Relaxed structures: Pm-3m KTaO3(100) on I4/mcm SrS2(112)

6 cells of KTaO3(100) on 2 of SrS2(112), with [011] along [11-1]; the film is strained by +2.3% and +2.2% in the plane and −0.6% along its normal. The learned potential PET-MAD placed the film on the substrate, for up to three pairs of terminations. DFT then relaxed up to 6 Å on each side of the interface, with the rest of the substrate held and the rest of the film rigid, and the same atoms of each slab alone.

The interface (30 K, 90 O, 56 S, 28 Sr and 30 Ta atoms), relaxed in r2SCAN+rVV10:
234
Lattice="5.7617 0 0 0 17.2615 0 0 0 53.76" pbc="T T F"
S 4.644 6.473 6.841
S 4.644 15.104 6.841
S 3.701 1.102 7.564
S 3.706 3.219 7.564
S 3.701 9.733 7.564
S 3.706 11.85 7.564
Sr 0.785 4.351 7.658
Sr 0.781 8.599 7.659
Sr 0.785 12.982 7.658
Sr 0.781 17.229 7.659
S 3.04 6.478 8.206
S 3.04 15.109 8.206
S 1.259 2.158 9.737
S 1.259 10.789 9.737
Sr 3.385 0.006 10.421
Sr 3.382 4.313 10.42
S 0.512 5.419 10.444
S 0.517 7.526 10.444
Sr 3.385 8.637 10.421
Sr 3.382 12.944 10.42
S 0.512 14.05 10.444
S 0.517 16.156 10.444
S 5.45 2.159 11.15
S 5.45 10.79 11.15
S 3.808 6.473 12.598
S 3.808 15.104 12.598
Sr 0.14 0 13.295
S 3.021 1.106 13.295
S 3.021 3.209 13.295
Sr 0.14 4.315 13.295
Sr 0.14 8.631 13.295
S 3.021 9.737 13.295
S 3.021 11.84 13.295
Sr 0.14 12.946 13.295
S 2.234 6.473 13.991
S 2.234 15.104 13.991
S 0.576 2.158 15.457
S 0.576 10.788 15.457
Sr 2.67 0 16.154
Sr 2.67 4.315 16.154
S 5.551 5.422 16.154
S 5.551 7.524 16.154
Sr 2.67 8.631 16.154
Sr 2.67 12.946 16.154
S 5.551 14.053 16.154
S 5.551 16.155 16.154
S 4.763 2.158 16.851
S 4.763 10.788 16.851
S 3.106 6.473 18.317
S 3.106 15.104 18.317
Sr 5.199 0 19.013
S 2.319 1.106 19.013
S 2.319 3.209 19.013
Sr 5.199 4.315 19.013
Sr 5.199 8.631 19.013
S 2.319 9.737 19.013
S 2.319 11.84 19.013
Sr 5.199 12.946 19.013
S 1.531 6.473 19.71
S 1.531 15.104 19.71
S 5.673 2.132 21.131
S 5.635 10.786 21.178
Sr 2.019 4.297 21.836
Sr 1.98 8.666 21.792
S 4.825 14.059 21.844
S 4.833 16.17 21.824
S 4.827 7.496 21.929
Sr 1.961 12.949 21.897
Sr 1.964 17.248 21.853
S 4.852 5.38 22.013
S 4.102 2.211 22.544
S 4.078 10.749 22.605
S 2.418 15.099 23.953
S 1.703 3.02 24.368
S 1.451 0.953 24.636
S 1.62 9.632 24.554
Sr 4.534 8.498 24.745
Sr 4.391 0.115 24.785
S 2.437 6.137 24.779
S 1.59 11.733 24.803
Sr 4.545 12.989 24.759
Sr 4.627 4.016 25.012
S 0.601 15.265 24.983
S 1.104 5.617 26.36
O 4.486 2.478 26.978
O 4.434 13.876 27.049
O 4.504 8.351 27.089
K 1.778 13.892 27.142
K 1.687 2.516 27.181
K 1.744 8.345 27.188
Ta 4.635 2.519 28.833
O 0.201 1.039 28.916
O 2.981 1.011 28.915
O 0.188 3.932 28.936
O 3.022 3.989 28.93
Ta 4.662 8.28 28.91
Ta 4.63 13.997 28.855
O 0.212 15.455 28.899
O 2.997 15.483 28.924
Ta 1.754 5.421 29.04
O 3.036 6.809 28.981
O 0.212 6.872 29.042
O 0.243 9.745 28.979
O 3.012 9.762 28.996
O 3.025 12.543 29.016
O 0.243 12.573 28.957
Ta 1.69 16.877 29.122
Ta 1.715 11.145 29.168
K 4.556 5.375 30.934
K 4.53 16.898 30.927
K 1.663 2.535 30.959
O 4.499 2.488 30.971
O 1.631 5.375 30.952
K 1.674 8.245 31
O 4.492 8.303 31.004
O 1.633 11.15 31.002
K 4.543 11.15 30.962
K 1.666 14.023 30.986
O 4.512 14.023 30.99
O 1.633 16.882 30.968
O 0.199 1.073 32.956
O 3.08 1.073 32.956
Ta 4.521 2.511 32.956
O 0.199 3.95 32.956
O 3.08 3.95 32.956
Ta 1.64 5.388 32.956
O 0.199 6.827 32.956
O 3.08 6.827 32.956
Ta 4.521 8.265 32.956
O 0.199 9.704 32.956
O 3.08 9.704 32.956
Ta 1.64 11.142 32.956
O 0.199 12.581 32.956
O 3.08 12.581 32.956
Ta 4.521 14.019 32.956
O 0.199 15.457 32.956
O 3.08 15.457 32.956
Ta 1.64 16.896 32.956
K 1.64 2.511 34.934
O 4.521 2.511 34.934
O 1.64 5.388 34.934
K 4.521 5.388 34.934
K 1.64 8.265 34.934
O 4.521 8.265 34.934
O 1.64 11.142 34.934
K 4.521 11.142 34.934
K 1.64 14.019 34.934
O 4.521 14.019 34.934
O 1.64 16.896 34.934
K 4.521 16.896 34.934
O 0.199 1.073 36.913
O 3.08 1.073 36.913
Ta 4.521 2.511 36.913
O 0.199 3.95 36.913
O 3.08 3.95 36.913
Ta 1.64 5.388 36.913
O 0.199 6.827 36.913
O 3.08 6.827 36.913
Ta 4.521 8.265 36.913
O 0.199 9.704 36.913
O 3.08 9.704 36.913
Ta 1.64 11.142 36.913
O 0.199 12.581 36.913
O 3.08 12.581 36.913
Ta 4.521 14.019 36.913
O 0.199 15.457 36.913
O 3.08 15.457 36.913
Ta 1.64 16.896 36.913
K 1.64 2.511 38.892
O 4.521 2.511 38.892
O 1.64 5.388 38.892
K 4.521 5.388 38.892
K 1.64 8.265 38.892
O 4.521 8.265 38.892
O 1.64 11.142 38.892
K 4.521 11.142 38.892
K 1.64 14.019 38.892
O 4.521 14.019 38.892
O 1.64 16.896 38.892
K 4.521 16.896 38.892
O 0.199 1.073 40.871
O 3.08 1.073 40.871
Ta 4.521 2.511 40.871
O 0.199 3.95 40.871
O 3.08 3.95 40.871
Ta 1.64 5.388 40.871
O 0.199 6.827 40.871
O 3.08 6.827 40.871
Ta 4.521 8.265 40.871
O 0.199 9.704 40.871
O 3.08 9.704 40.871
Ta 1.64 11.142 40.871
O 0.199 12.581 40.871
O 3.08 12.581 40.871
Ta 4.521 14.019 40.871
O 0.199 15.457 40.871
O 3.08 15.457 40.871
Ta 1.64 16.896 40.871
O 1.639 5.387 42.82
O 1.639 11.141 42.82
O 1.639 16.894 42.82
K 1.641 2.513 42.913
O 4.524 2.51 42.859
K 4.526 5.39 42.882
K 1.641 8.267 42.913
O 4.524 8.264 42.859
K 4.526 11.143 42.882
K 1.641 14.021 42.913
O 4.524 14.018 42.859
K 4.526 16.897 42.882
Ta 4.522 2.514 44.702
Ta 4.522 8.268 44.702
Ta 4.522 14.021 44.702
O 0.137 1.097 44.94
O 3.141 1.096 44.937
O 0.136 3.92 44.94
O 3.142 3.92 44.936
O 3.141 6.85 44.937
O 0.137 6.851 44.94
O 0.136 9.673 44.94
O 3.142 9.674 44.936
O 0.137 12.605 44.94
O 3.141 12.604 44.937
O 0.136 15.427 44.94
O 3.142 15.428 44.936
Ta 1.643 5.391 45.058
Ta 1.643 11.145 45.058
Ta 1.643 16.899 45.058
O 1.642 5.386 46.831
O 1.642 11.14 46.831
O 1.642 16.894 46.831
K 4.524 5.396 46.926
K 4.524 11.15 46.926
K 4.524 16.904 46.926

The strained slab of Pm-3m KTaO3(100) alone (30 K, 90 O and 30 Ta atoms), relaxed in r2SCAN+rVV10:
150
Lattice="5.7617 0 0 0 17.2615 0 0 0 33.6" pbc="T T F"
K 1.625 2.51 6.819
K 1.625 8.264 6.819
K 1.625 14.018 6.819
O 4.521 2.526 6.892
O 4.521 8.279 6.892
O 4.521 14.032 6.892
Ta 4.508 2.43 8.666
Ta 4.508 8.183 8.666
Ta 4.508 13.937 8.666
O 0.254 1.061 8.77
O 3.019 1.061 8.766
O 0.265 3.992 8.776
O 3.008 3.992 8.773
O 0.254 6.814 8.77
O 3.019 6.815 8.765
O 0.265 9.746 8.776
O 3.009 9.745 8.774
O 0.254 12.568 8.77
O 3.02 12.568 8.765
O 0.265 15.5 8.776
O 3.009 15.499 8.773
Ta 1.631 5.339 9.018
Ta 1.631 11.093 9.018
Ta 1.631 16.846 9.018
K 1.631 2.49 10.846
K 4.514 5.358 10.817
K 1.631 8.244 10.846
K 4.514 11.112 10.817
K 1.631 13.998 10.846
K 4.514 16.866 10.817
O 4.515 2.507 10.883
O 1.634 5.376 10.856
O 4.515 8.261 10.883
O 1.634 11.13 10.856
O 4.515 14.014 10.883
O 1.634 16.884 10.856
O 0.193 1.059 12.845
O 3.074 1.059 12.845
Ta 4.514 2.498 12.845
O 0.193 3.936 12.845
O 3.074 3.936 12.845
Ta 1.633 5.375 12.845
O 0.193 6.813 12.845
O 3.074 6.813 12.845
Ta 4.514 8.252 12.845
O 0.193 9.69 12.845
O 3.074 9.69 12.845
Ta 1.633 11.129 12.845
O 0.193 12.567 12.845
O 3.074 12.567 12.845
Ta 4.514 14.005 12.845
O 0.193 15.444 12.845
O 3.074 15.444 12.845
Ta 1.633 16.882 12.845
K 1.633 2.498 14.823
O 4.514 2.498 14.823
O 1.633 5.375 14.823
K 4.514 5.375 14.823
K 1.633 8.252 14.823
O 4.514 8.252 14.823
O 1.633 11.129 14.823
K 4.514 11.129 14.823
K 1.633 14.005 14.823
O 4.514 14.005 14.823
O 1.633 16.882 14.823
K 4.514 16.882 14.823
O 0.193 1.059 16.802
O 3.074 1.059 16.802
Ta 4.514 2.498 16.802
O 0.193 3.936 16.802
O 3.074 3.936 16.802
Ta 1.633 5.375 16.802
O 0.193 6.813 16.802
O 3.074 6.813 16.802
Ta 4.514 8.252 16.802
O 0.193 9.69 16.802
O 3.074 9.69 16.802
Ta 1.633 11.129 16.802
O 0.193 12.567 16.802
O 3.074 12.567 16.802
Ta 4.514 14.005 16.802
O 0.193 15.444 16.802
O 3.074 15.444 16.802
Ta 1.633 16.882 16.802
K 1.633 2.498 18.781
O 4.514 2.498 18.781
O 1.633 5.375 18.781
K 4.514 5.375 18.781
K 1.633 8.252 18.781
O 4.514 8.252 18.781
O 1.633 11.129 18.781
K 4.514 11.129 18.781
K 1.633 14.005 18.781
O 4.514 14.005 18.781
O 1.633 16.882 18.781
K 4.514 16.882 18.781
O 0.193 1.059 20.759
O 3.074 1.059 20.759
Ta 4.514 2.498 20.759
O 0.193 3.936 20.759
O 3.074 3.936 20.759
Ta 1.633 5.375 20.759
O 0.193 6.813 20.759
O 3.074 6.813 20.759
Ta 4.514 8.252 20.759
O 0.193 9.69 20.759
O 3.074 9.69 20.759
Ta 1.633 11.129 20.759
O 0.193 12.567 20.759
O 3.074 12.567 20.759
Ta 4.514 14.005 20.759
O 0.193 15.444 20.759
O 3.074 15.444 20.759
Ta 1.633 16.882 20.759
O 4.517 2.496 22.748
O 1.633 5.373 22.709
O 4.517 8.25 22.748
O 1.633 11.127 22.709
O 4.517 14.004 22.748
O 1.633 16.881 22.709
K 1.635 2.5 22.802
K 4.519 5.376 22.771
K 1.635 8.254 22.802
K 4.519 11.13 22.771
K 1.635 14.007 22.802
K 4.519 16.884 22.771
Ta 4.516 2.5 24.59
Ta 4.516 8.254 24.59
Ta 4.516 14.008 24.59
O 0.131 1.084 24.828
O 3.134 1.082 24.826
O 0.13 3.906 24.828
O 3.136 3.906 24.825
O 0.131 6.838 24.828
O 3.134 6.836 24.826
O 0.13 9.66 24.828
O 3.136 9.66 24.825
O 0.131 12.592 24.828
O 3.134 12.59 24.826
O 0.13 15.414 24.828
O 3.136 15.414 24.825
Ta 1.637 5.378 24.947
Ta 1.637 11.132 24.947
Ta 1.637 16.886 24.947
O 1.635 5.373 26.72
O 1.635 11.127 26.72
O 1.635 16.88 26.72
K 4.518 5.383 26.815
K 4.518 11.136 26.815
K 4.518 16.89 26.815
